Relaxed surfaces of ZrAgIn (Pnma)

Miller indices refer to the conventional cell with roughly a = 6.3 Å, b = 3.2 Å, c = 12.2 Å. A slab's termination, or an adsorbate's site, needn't be the most stable one. Unless it was free, the lattice is the bulk crystal's, which may come from another functional.

A (001) slab (4 Ag, 4 In and 4 Zr atoms), relaxed in RPBE:
12
Lattice="3.2486 0 0 0 6.2257 0 0 0 25.786" pbc="T T F"
In 2.436 5.354 7.54
Ag 2.436 2.282 7.631
Zr 0.812 0.69 9.647
Zr 0.812 3.84 9.717
In 2.436 2.207 11.849
Ag 2.436 5.409 11.84
Ag 0.812 0.817 13.946
In 0.812 4.019 13.937
Zr 2.436 2.386 16.069
Zr 2.436 5.535 16.139
In 0.812 0.872 18.246
Ag 0.812 3.944 18.155

A (001) slab with H added as an adsorbate (8 Ag, 1 H, 8 In and 8 Zr atoms), relaxed in RPBE with the first 16 atoms held:
25
Lattice="-6.4972 0 0 -3.2486 -6.2257 0 0 0 25.786" pbc="T T F"
In -4.061 -0.872 6.29
In -0.812 -0.872 6.29
Ag -7.309 -3.944 6.381
Ag -4.061 -3.944 6.381
Zr -8.934 -5.535 8.397
Zr -5.685 -5.535 8.397
Zr -5.685 -2.386 8.467
Zr -2.436 -2.386 8.467
In -7.309 -4.019 10.599
In -4.061 -4.019 10.599
Ag -4.061 -0.817 10.59
Ag -0.812 -0.817 10.59
Ag -8.934 -5.409 12.696
Ag -5.685 -5.409 12.696
In -5.685 -2.207 12.687
In -2.436 -2.207 12.687
Zr -7.309 -3.834 14.811
Zr -4.061 -3.818 14.854
Zr -4.061 -0.718 14.899
Zr -0.812 -0.694 14.863
H -4.061 -2.285 16.223
In -8.931 -5.369 16.992
In -5.688 -5.369 16.992
Ag -5.892 -2.281 16.96
Ag -2.229 -2.281 16.96

A (001) slab with H added as an adsorbate (8 Ag, 1 H, 8 In and 8 Zr atoms), relaxed in RPBE with the first 16 atoms held:
25
Lattice="-6.4972 0 0 -3.2486 -6.2257 0 0 0 25.786" pbc="T T F"
In -4.061 -0.872 6.29
In -0.812 -0.872 6.29
Ag -7.309 -3.944 6.381
Ag -4.061 -3.944 6.381
Zr -8.934 -5.535 8.397
Zr -5.685 -5.535 8.397
Zr -5.685 -2.386 8.467
Zr -2.436 -2.386 8.467
In -7.309 -4.019 10.599
In -4.061 -4.019 10.599
Ag -4.061 -0.817 10.59
Ag -0.812 -0.817 10.59
Ag -8.934 -5.409 12.696
Ag -5.685 -5.409 12.696
In -5.685 -2.207 12.687
In -2.436 -2.207 12.687
Zr -7.324 -3.845 14.813
Zr -4.046 -3.845 14.813
Zr -4.075 -0.686 14.875
Zr -0.797 -0.686 14.876
In -5.685 -5.359 16.944
Ag -5.685 -2.314 16.881
Ag -2.437 -2.251 16.876
In -8.934 -5.384 17.189
H -8.931 -5.308 18.94

A (001) slab with OH added as an adsorbate (8 Ag, 1 H, 8 In, 1 O and 8 Zr atoms), relaxed in RPBE with the first 16 atoms held:
26
Lattice="-6.4972 0 0 -3.2486 -6.2257 0 0 0 25.786" pbc="T T F"
In -4.061 -0.872 6.29
In -0.812 -0.872 6.29
Ag -7.309 -3.944 6.381
Ag -4.061 -3.944 6.381
Zr -8.934 -5.535 8.397
Zr -5.685 -5.535 8.397
Zr -5.685 -2.386 8.467
Zr -2.436 -2.386 8.467
In -7.309 -4.019 10.599
In -4.061 -4.019 10.599
Ag -4.061 -0.817 10.59
Ag -0.812 -0.817 10.59
Ag -8.934 -5.409 12.696
Ag -5.685 -5.409 12.696
In -5.685 -2.207 12.687
In -2.436 -2.207 12.687
Zr -7.309 -3.856 14.76
Zr -4.061 -0.68 14.823
Zr -4.061 -3.825 14.888
Zr -0.812 -0.71 14.931
Ag -5.688 -2.277 16.878
Ag -2.433 -2.277 16.878
In -8.927 -5.363 17.063
In -5.692 -5.363 17.063
O -7.309 -5.278 18.685
H -7.309 -6.099 19.21

A (001) slab with OH added as an adsorbate (8 Ag, 1 H, 8 In, 1 O and 8 Zr atoms), relaxed in RPBE with the first 16 atoms held:
26
Lattice="-6.4972 0 0 -3.2486 -6.2257 0 0 0 25.786" pbc="T T F"
In -4.061 -0.872 6.29
In -0.812 -0.872 6.29
Ag -7.309 -3.944 6.381
Ag -4.061 -3.944 6.381
Zr -8.934 -5.535 8.397
Zr -5.685 -5.535 8.397
Zr -5.685 -2.386 8.467
Zr -2.436 -2.386 8.467
In -7.309 -4.019 10.599
In -4.061 -4.019 10.599
Ag -4.061 -0.817 10.59
Ag -0.812 -0.817 10.59
Ag -8.934 -5.409 12.696
Ag -5.685 -5.409 12.696
In -5.685 -2.207 12.687
In -2.436 -2.207 12.687
Zr -4.055 -3.853 14.769
Zr -7.315 -3.843 14.781
Zr -4.059 -0.695 14.92
Zr -0.814 -0.692 14.922
In -5.684 -5.316 16.945
Ag -5.687 -2.327 16.896
Ag -2.438 -2.287 16.961
In -8.929 -5.459 17.106
O -2.593 -4.108 18.756
H -8.269 -4.113 19.277

A (001) slab with OH added as an adsorbate (8 Ag, 1 H, 8 In, 1 O and 8 Zr atoms), relaxed in RPBE with the first 16 atoms held:
26
Lattice="-6.4972 0 0 -3.2486 -6.2257 0 0 0 25.786" pbc="T T F"
In -4.061 -0.872 6.29
In -0.812 -0.872 6.29
Ag -7.309 -3.944 6.381
Ag -4.061 -3.944 6.381
Zr -8.934 -5.535 8.397
Zr -5.685 -5.535 8.397
Zr -5.685 -2.386 8.467
Zr -2.436 -2.386 8.467
In -7.309 -4.019 10.599
In -4.061 -4.019 10.599
Ag -4.061 -0.817 10.59
Ag -0.812 -0.817 10.59
Ag -8.934 -5.409 12.696
Ag -5.685 -5.409 12.696
In -5.685 -2.207 12.687
In -2.436 -2.207 12.687
Zr -7.328 -3.841 14.826
Zr -4.042 -3.841 14.826
Zr -4.08 -0.683 14.868
Zr -0.793 -0.683 14.868
In -5.685 -5.37 16.938
Ag -5.685 -2.322 16.878
Ag -2.436 -2.229 16.875
In -8.934 -5.325 17.152
O -8.934 -5.645 19.195
H -8.934 -4.813 19.696
